Relaxed structures: amorphous Si82Mg18 oxynitride with 15% N

A learned potential made each cell by melting and quenching, and DFT then relaxed it at 0 K.

A cell of the glass, with its volume free (Mg7N10O54Si31), relaxed in r2SCAN+rVV10:
102
Lattice="11.0523 0 0 0 11.0523 0 0 0 11.0523" pbc="T T T"
Si 7.749 1.224 0.238
O 6.024 4.264 0.306
O 10.724 9.312 0.34
O 10.392 4.569 0.423
Si 9.128 9.687 0.499
Si 4.726 5.241 0.559
Si 0.335 7.833 0.586
N 5.069 9.314 0.615
O 1.218 2.202 0.72
Si 4.959 11 0.776
N 8.523 2.593 0.968
N 4.865 6.899 1.077
O 6.632 0.359 1.216
O 1.771 7.946 1.349
O 10.367 6.916 1.463
O 3.763 4.633 1.72
Si 10.424 5.322 1.865
Mg 1.232 0.682 1.971
Mg 2.11 3.549 1.989
Si 5.032 8.343 1.976
N 8.722 9.783 2.089
O 4.471 0.249 2.303
Si 8.282 3.33 2.514
O 9.023 4.768 2.561
Si 7.291 10.227 2.628
N 0.739 4.891 2.697
Si 2.068 8.436 2.847
O 2.549 1.859 2.884
O 3.761 8.471 3.034
O 6.157 9.024 3.028
N 1.422 9.954 3.04
O 6.75 3.562 3.108
Mg 3.796 5.879 3.369
Si 3.79 1.086 3.511
O 8.879 2.15 3.467
O 1.841 7.137 3.838
O 7.134 0.138 3.928
Si 1.242 5.585 4.128
O 4.752 2.167 4.231
Si 6.033 3.112 4.505
Si 1.679 10.647 4.536
O 0.791 0.97 4.558
Si 8.126 1.266 4.598
O 2.626 4.8 4.562
O 3.325 10.98 4.605
O 4.915 6.824 4.699
Mg 4.966 8.801 4.814
O 0.168 5.665 5.336
O 7.12 2.293 5.383
O 10.539 3.146 5.402
O 5.346 4.334 5.353
N 9.377 0.575 5.479
Si 10.768 1.57 5.624
O 1.239 9.683 5.752
Si 5.634 5.933 5.862
O 8.667 8.835 5.868
Mg 3.221 3.583 6
N 7.245 6.268 6.091
Si 10.79 4.467 6.361
O 6.182 8.828 6.503
Si 9.023 10.314 6.514
O 2.777 1.841 6.587
Si 7.581 7.816 6.559
O 0.242 1.376 7.135
O 1.145 4.096 7.174
O 7.626 10.87 7.15
O 4.769 6.074 7.262
Si 0.82 9.691 7.317
O 9.655 4.791 7.369
O 10.293 10.033 7.488
O 4.782 10.816 7.518
Si 6.205 10.186 7.564
Si 1.778 1.297 7.654
Mg 7.898 5.159 7.822
O 3.475 4.034 8.03
O 1.128 8.317 8
O 1.914 10.717 8.003
O 7.994 7.688 8.173
O 2.216 6.177 8.389
Si 1.987 4.618 8.455
Si 4.73 5.01 8.521
N 6.18 4.232 8.562
O 6.549 9.724 9.095
Mg 3.661 10.454 9.085
O 1.824 1.772 9.198
Si 1.959 7.564 9.166
Si 7.281 8.334 9.495
N 3.341 8.383 9.686
O 10.401 2.524 9.935
O 1.481 4.141 9.909
O 8.3 4.199 9.903
O 6.017 7.39 9.851
Si 6.734 3.631 9.999
O 4.186 5.456 10.052
O 6.856 1.976 10.155
Si 0.954 2.624 10.246
O 0.787 7.189 10.245
O 4.205 0.557 10.607
Si 4.662 7.954 10.623
O 8.338 8.538 10.672
O 8.791 0.09 10.795
Si 9.433 3.481 10.818

A cell of the glass, with its volume free (Mg7N10O56Si32), relaxed in r2SCAN+rVV10:
105
Lattice="11.0116 0 0 0 11.0116 0 0 0 11.0116" pbc="T T T"
Si 8.735 4.942 0.09
Si 10.487 8.988 0.141
O 8.781 8.9 0.295
Si 7.751 7.642 0.727
O 1.062 1.884 0.755
O 4.208 4.374 0.793
Si 5.275 0.784 0.929
N 5.953 2.363 0.938
O 9.656 3.958 0.939
O 8.636 6.334 0.856
Si 2.816 5.37 1.088
N 4.045 6.852 1.229
O 6.577 10.644 1.157
O 0.177 8.85 1.592
Si 5.371 3.852 1.806
O 1.626 6.451 1.77
O 2.102 4.076 1.9
O 6.5 4.955 2.098
O 7.182 8.115 2.135
O 4.366 0.593 2.196
Si 1.459 2.645 2.174
Si 1.128 7.804 2.43
Si 6.498 9.544 2.447
Si 9.878 3.925 2.547
Si 3.967 7.782 2.659
O 2.517 8.713 2.714
O 4.962 9.132 2.686
O 0.045 2.91 2.907
O 2.222 1.587 3.085
Mg 2.834 10.682 3.075
O 8.601 3.144 3.181
O 10.035 5.384 3.17
O 4.843 3.522 3.326
O 7.465 10.109 3.615
Mg 4.057 1.858 3.753
O 0.378 7.543 3.826
Mg 5.757 5.332 3.89
N 4.172 6.846 4.019
Si 10.63 6.225 4.459
Si 8.643 2.764 4.729
Si 7.466 0.008 4.948
O 3.536 0.224 4.858
O 5.978 0.675 4.904
O 8.585 1.152 4.921
O 7.268 3.512 5.262
N 0.828 5.336 5.289
O 9.43 6.698 5.391
Si 4.903 7.479 5.375
O 5.128 9.126 5.374
O 6.262 6.582 5.511
O 9.882 3.309 5.605
Si 4.817 10.713 5.598
Mg 1.974 6.832 6.135
O 1.882 8.77 6.135
Si 0.167 4.144 6.22
O 7.563 10.124 6.33
Mg 7.926 6.813 6.448
O 3.901 7.238 6.702
O 1.803 0.374 6.832
Si 6.822 3.457 6.802
O 1.105 2.994 6.919
O 5.224 3.552 6.863
O 5.243 10.955 7.198
Si 1.836 9.806 7.304
O 7.351 2.022 7.392
O 10.404 4.989 7.478
O 7.716 4.635 7.581
Si 6.48 9.961 7.559
Si 1.747 1.731 7.712
N 5.847 8.407 7.909
O 3.296 2.055 8.111
O 1.625 6.483 8.15
Si 4.171 8.076 8.113
O 0.34 9.679 8.053
O 9.297 0.387 8.224
Si 4.304 3.308 8.217
O 8.356 7.427 8.3
Si 9.172 4.466 8.35
O 3.393 4.588 8.367
Si 8.429 1.689 8.532
N 3.191 9.524 8.471
O 9.413 2.928 8.727
Mg 10.751 6.801 8.674
Si 10.72 10.916 8.853
Si 7.102 8.105 9.033
O 7.333 9.876 9.029
N 0.824 1.207 9.073
Si 2.732 5.854 9.147
O 5.467 3.041 9.305
N 4.044 6.945 9.379
O 9.456 5.352 9.676
O 7.59 1.538 9.959
Si 3.587 10.221 10.058
O 10.946 7.898 10.154
O 4.651 0.458 10.434
Si 6.552 2.817 10.464
O 7.441 4.163 10.506
O 2.175 5.38 10.568
N 6.53 7.558 10.551
N 10.537 10.668 10.59
Si 0.994 0.716 10.711
Mg 8.055 10.691 10.739
Si 4.739 7.479 10.843
O 4.374 9.077 10.868
O 2.239 10.678 10.866

A cell of the glass, with its volume free (Mg7N10O56Si32), relaxed in r2SCAN+rVV10:
105
Lattice="11.2975 0 0 0 11.2975 0 0 0 11.2975" pbc="T T T"
N 11.135 6.589 0.005
Si 4.725 3.234 0.144
O 1.277 4.375 0.238
N 5.411 6.892 0.158
O 2.579 6.754 0.388
Si 7.43 11.142 0.469
Si 1.197 5.944 0.666
Si 4.004 6.044 0.686
Si 6.845 6.244 0.857
Mg 9.467 6.292 0.923
O 11.172 10.768 1.165
O 7.27 9.752 1.28
O 6.939 0.973 1.544
Si 10.233 3.192 1.456
O 4.53 3.069 1.761
O 7.822 7.318 1.811
O 9.245 2.031 2.044
O 6.673 5.049 1.974
O 0.252 2.702 2.235
O 9.713 4.651 2.18
O 3.977 5.623 2.244
O 1.059 5.817 2.354
O 0.733 8.429 2.427
Si 8.012 8.869 2.389
O 9.597 9.143 2.429
Si 11.107 9.764 2.438
Si 7.852 1.566 2.713
Si 4.101 4.149 2.984
Mg 10.719 1.126 3.136
Mg 1.108 3.995 3.324
Si 0.592 7.086 3.285
O 7.292 2.85 3.45
Si 6.851 4.426 3.479
O 10.307 6.702 3.606
O 8.506 0.402 3.658
Si 9.657 5.219 3.742
O 0.197 10.716 3.669
O 2.83 3.679 3.769
O 7.471 9.293 3.879
N 5.332 4.418 4.17
O 8.12 5.223 4.177
O 10.701 4.283 4.589
O 1.476 7.092 4.598
Si 8.06 10.553 4.77
O 10.953 1.735 4.979
Mg 1.02 0.24 5.303
O 2.838 0.606 5.618
O 9.362 10.082 5.57
O 6.999 0.076 5.666
Si 10.594 3.062 5.793
Si 5.112 4.176 5.856
O 4.307 2.802 6.184
Si 1.12 7.264 6.181
O 11.053 8.152 6.231
O 6.685 4.13 6.338
O 9.139 3.284 6.422
O 4.285 5.391 6.558
Si 3.679 1.387 6.676
O 0.833 5.761 6.694
Si 10.456 9.602 6.69
O 0.457 3.273 6.885
O 2.389 7.887 6.92
O 0.367 10.639 6.882
Si 6.631 0.543 7.196
Si 7.769 3.421 7.317
O 5.001 0.699 7.38
Si 0.975 4.558 7.76
N 7.266 1.936 7.907
O 6.903 10.469 8.02
O 2.731 1.494 8.081
O 9.616 9.46 8.051
Si 3.996 5.176 8.179
N 2.55 4.224 8.364
O 8.112 4.459 8.633
Si 2.494 7.935 8.578
Mg 1.397 10.93 8.612
O 5.153 4.203 8.685
O 6.621 6.719 8.926
N 3.832 6.775 8.94
O 0.998 7.287 8.962
Mg 5.618 2.375 9.074
N 11.263 4.818 9.112
N 9.446 6.964 9.112
O 2.529 9.434 9.056
Si 2.616 2.713 9.193
Si 8.017 5.992 9.355
Si 9.281 8.648 9.386
Si 6.539 9.884 9.455
Si 11.056 6.455 9.618
O 5.273 8.918 9.561
Si 5.282 7.299 9.7
O 0.016 0.111 9.844
O 1.159 2.505 9.85
O 7.788 8.968 9.907
O 3.839 2.348 10.281
Si 0.221 3.716 10.407
O 6.401 11.133 10.512
Mg 8.073 3.555 10.564
O 10.192 9.159 10.625
O 6.232 2.928 10.923
N 7.935 5.629 11.027
Si 10.458 10.75 10.961
N 10.055 3.307 11.127
O 4.077 4.678 11.13
O 8.945 0.099 11.26

A cell of the glass, with its volume free (Mg7N10O56Si32), relaxed in r2SCAN+rVV10:
105
Lattice="11.3615 0 0 0 11.3615 0 0 0 11.3615" pbc="T T T"
Mg 6.159 3.134 0.04
O 2.694 6.558 0.111
N 8.261 0.268 0.152
O 4.83 4.657 0.192
Si 4.073 7.501 0.216
N 5.016 11.215 0.206
N 11.014 0.833 0.32
Si 8.703 5.891 0.323
O 2.218 11.288 0.263
O 0.187 7.486 0.447
O 3.437 8.961 0.461
Mg 3.07 3.692 0.566
O 10.153 9.685 0.697
O 8.974 7.366 0.845
O 0.893 4.927 0.867
O 7.203 5.443 0.855
O 9.631 4.699 0.977
Si 1.336 6.519 0.984
O 7.626 2.711 1.33
Si 5.591 5.557 1.302
Si 10.31 8.217 1.341
N 4.691 2.337 1.37
Si 7.994 1.128 1.586
N 4.876 7.008 1.609
Si 5.117 0.705 1.67
Si 11.002 4.356 1.767
Si 10.949 1.17 1.964
O 0.099 2.796 2.075
O 6.632 0.57 2.324
N 9.409 0.952 2.625
O 2.973 3.977 2.576
O 1.573 6.72 2.643
Si 4.476 3.345 2.705
O 5.635 4.578 2.701
O 0.686 0.268 2.781
Mg 7.591 4.041 2.809
O 4.15 0.216 2.929
N 10.559 8.042 2.946
Mg 3.474 7.302 3.015
N 10.983 5.073 3.332
Si 0.033 6.822 3.589
Mg 1.465 3.454 3.819
O 3.001 8.977 3.784
O 4.605 2.586 4.135
N 8.895 3.148 4.067
Si 9.504 1.636 4.219
Si 3.934 1.101 4.253
O 8.32 5.558 4.343
Si 0.899 0.547 4.364
Si 9.63 4.597 4.363
O 2.317 1.367 4.47
O 11.141 1.714 4.627
O 3.851 6.971 5.128
O 0.034 6.856 5.257
Si 3.368 8.614 5.252
O 8.899 0.711 5.38
O 0.752 10.693 5.395
O 4.593 0.485 5.558
O 1.619 4.025 5.561
O 10.177 4.632 5.918
O 4.698 9.276 5.857
O 6.919 10.561 6.008
Mg 7.941 5.045 6.3
O 5.85 5.289 6.321
O 2.163 8.635 6.337
Si 5.362 10.652 6.298
Si 4.457 6.243 6.433
Si 10.901 5.956 6.533
Si 8.183 0.002 6.607
Si 1.345 9.974 6.731
Si 1.936 4.482 7.019
N 3.586 4.942 7.134
O 9.12 10.252 7.289
O 2.467 11.011 7.277
O 9.538 6.428 7.422
O 5.531 2.769 7.499
O 0.826 5.646 7.463
Si 5.135 4.304 7.554
O 4.824 7.298 7.62
O 7.651 1.046 7.727
O 7.877 3.758 7.731
O 0.21 9.571 7.79
O 5.115 10.956 7.888
Si 7.046 2.497 8.214
O 1.727 3.352 8.201
Si 3.598 11.244 8.405
Si 10.103 9.74 8.454
O 7.231 7.168 8.627
O 3.512 1.46 8.834
Si 8.839 6.945 8.833
O 5.582 5.114 8.922
Si 5.672 6.758 8.915
Si 2.073 2.137 9.129
O 9.573 8.347 9.103
O 1.02 0.892 9.302
O 3.372 10.218 9.605
O 10.085 10.791 9.649
O 6.663 2.215 9.77
O 8.939 5.887 10.069
O 5.022 7.399 10.243
Mg 6.623 0.32 10.372
O 1.962 2.459 10.793
Si 1.147 0.904 10.95
Si 3.581 10.456 11.211
Si 9.772 11.02 11.225

A cell of the glass, with its volume free (Mg6N8O52Si29), relaxed in r2SCAN+rVV10:
95
Lattice="10.8511 0 0 0 10.8511 0 0 0 10.8511" pbc="T T T"
O 0.34 1.502 0.074
Si 6.731 8.71 0.06
O 5.194 8.135 0.343
N 6.255 0.913 0.515
Si 0.357 3.046 0.462
O 8.712 5.116 0.663
O 1.796 3.463 1.026
Mg 10.48 8.503 1.171
O 8.98 0.585 1.328
O 1.456 7.434 1.465
Si 7.362 0.31 1.55
N 7.34 9.354 1.574
O 10.168 3.26 1.688
Si 4.666 7.947 1.902
Si 8.9 4.195 1.993
O 3.686 6.688 2.032
O 7.659 3.299 2.409
O 4.13 9.386 2.43
Si 2.033 3.753 2.604
Si 2.249 6.763 2.817
O 5.93 7.459 2.797
O 3.576 3.489 2.883
O 1.593 5.277 2.921
O 7.183 0.843 3.092
Si 7.113 8.518 3.067
O 10.484 8.678 3.074
O 9.249 5.155 3.236
Si 7.126 2.369 3.644
O 1.247 2.734 3.577
O 4.218 0.972 3.674
O 8.265 7.602 3.73
Si 3.558 10.333 3.661
O 2.01 10.44 3.684
Si 4.218 2.549 4.025
O 5.722 3.067 3.985
Mg 0.249 10.294 4.112
O 2.367 7.441 4.239
Si 9.72 8.025 4.342
O 6.708 9.492 4.328
O 10.317 1.145 4.634
Si 9.6 5.16 4.799
Si 0.348 2.46 4.888
O 4.156 9.603 5.045
N 7.85 2.299 5.147
O 10.218 6.631 5.078
O 10.456 3.885 5.23
Mg 8.681 0.482 5.474
O 3.612 2.952 5.479
Si 5.646 9.15 5.511
N 9.726 9.293 5.459
O 8.214 4.996 5.75
O 5.45 7.575 5.816
Mg 3.342 7.703 5.927
O 1.225 2.173 6.213
Si 7.745 3.433 6.311
Mg 6.552 6.099 6.258
Si 2.698 2.54 6.755
O 6.177 9.952 6.82
O 6.31 4.069 6.973
Si 9.529 9.111 7.106
O 3.333 1.173 7.34
O 3.429 6.35 7.464
O 8.629 10.531 7.461
O 8.531 2.838 7.602
N 8.173 8.153 7.717
O 3.416 9.234 7.691
O 2.546 3.787 7.8
O 0.028 8.928 7.961
Si 7.274 9.663 7.981
Si 3.2 10.731 8.31
O 6.611 6.099 8.35
Si 3.158 5.119 8.536
O 6.522 1.321 8.635
Si 6.129 4.506 8.58
O 9.105 5.813 8.931
Si 7.944 6.935 8.872
Mg 3.33 7.738 8.907
O 1.675 10.756 8.917
Si 7.813 2.269 8.958
O 4.628 4.529 9.046
Si 0.671 9.565 9.343
O 4.259 0.167 9.515
O 7.125 3.668 9.533
N 6.644 9.733 9.54
O 8.931 1.489 9.774
Si 5.823 0.424 9.879
N 2.488 5.929 9.861
O 1.68 8.373 9.937
O 10.718 4.056 10.118
Si 9.791 5.358 10.323
O 7.67 7.468 10.381
N 10.334 9.865 10.479
O 10.69 6.667 10.743
Si 1.495 6.892 10.715
Si 9.842 0.588 10.81

A cell of the glass, with its volume free (Mg7N10O54Si31), relaxed in r2SCAN+rVV10:
102
Lattice="10.8444 0 0 0 10.8444 0 0 0 10.8444" pbc="T T T"
Si 1.029 5.621 0.028
O 4.38 7.294 0.037
O 8.996 0.097 0.279
N 2.662 4.899 0.297
Si 3.689 3.487 0.406
Mg 6.91 3.424 0.537
Si 5.41 8.405 0.567
Si 10.545 10.568 0.704
O 6.829 7.642 0.916
O 3.174 0.028 0.989
O 7.797 5.203 0.987
N 10.496 8.971 1.172
N 10.11 3.268 1.348
O 0.677 6.434 1.42
O 2.373 8.479 1.655
Si 0.833 8.019 1.842
O 7.168 1.903 1.885
O 4.066 2.835 1.897
O 4.887 9.1 1.922
Mg 8.47 0.39 2.086
O 10.592 0.723 2.138
Mg 8.791 8.148 2.112
Si 3.369 9.671 2.055
Si 0.076 2.336 2.432
O 1.683 2.4 2.487
Mg 9.001 4.651 2.481
Si 3.065 2.833 3.147
O 9.412 6.468 3.129
O 8.302 9.591 3.351
Si 7.267 2.183 3.465
O 0.589 8.091 3.491
O 3.163 10.137 3.568
O 3.184 4.38 3.706
O 7.736 3.672 3.794
O 10.555 3.082 3.898
O 8.44 1.124 4.011
Si 10.586 6.912 4.158
O 6.025 1.666 4.347
N 3.402 1.813 4.501
O 5.183 6.193 4.532
O 0.85 5.804 4.639
Si 8.475 10.458 4.718
Si 2.732 0.248 4.781
O 1.141 0.44 4.835
Si 4.138 4.998 4.842
Si 4.838 2.166 5.303
O 5.094 3.789 5.396
Si 10.611 3.294 5.501
O 7.606 5.815 5.462
O 9.824 7.243 5.571
O 9.841 10.221 5.557
Mg 7.642 3.754 5.775
Si 6.184 6.549 5.764
O 6.399 8.108 5.882
O 7.337 10.398 5.872
Si 1.58 5.404 6.02
O 3.162 5.599 5.984
Si 0.112 0.422 6.097
O 10.277 1.889 6.197
O 1.217 3.802 6.212
N 9.593 4.41 6.232
Si 9.048 5.987 6.247
O 3.202 10.42 6.19
O 4.887 1.613 6.813
Si 6.86 9.262 6.907
O 7.411 2.383 7.08
O 5.765 5.886 7.147
O 1.012 6.149 7.367
N 1.029 0.29 7.557
O 5.55 9.721 7.728
Si 2.477 10.22 7.651
Si 6.035 2.206 7.819
O 8.8 6.33 7.798
O 2.169 8.603 7.759
O 7.961 8.761 7.995
Mg 10.771 4.279 8.109
O 5.536 3.63 8.346
Si 1.195 7.484 8.417
O 9.457 0.312 8.501
O 10.554 8.135 8.537
Si 5.474 5.209 8.597
Si 9.008 7.702 8.649
Si 0.048 0.831 8.896
O 3.983 5.716 8.873
O 6.085 1.051 9.073
Si 5.113 10.493 9.072
N 3.409 10.746 9.054
O 10.776 2.49 9.22
Mg 8.15 1.056 9.619
O 6.553 5.907 9.588
N 1.776 6.885 9.872
N 10.629 4.878 10.034
O 8.389 2.956 10.135
Si 3.315 6.235 10.244
O 8.672 7.283 10.177
O 5.65 9.613 10.335
N 0.867 0.286 10.362
O 2.959 2.227 10.444
Si 2.57 0.64 10.452
Si 9.941 3.394 10.514
O 5.152 3.932 10.792
Si 7.467 6.389 10.818
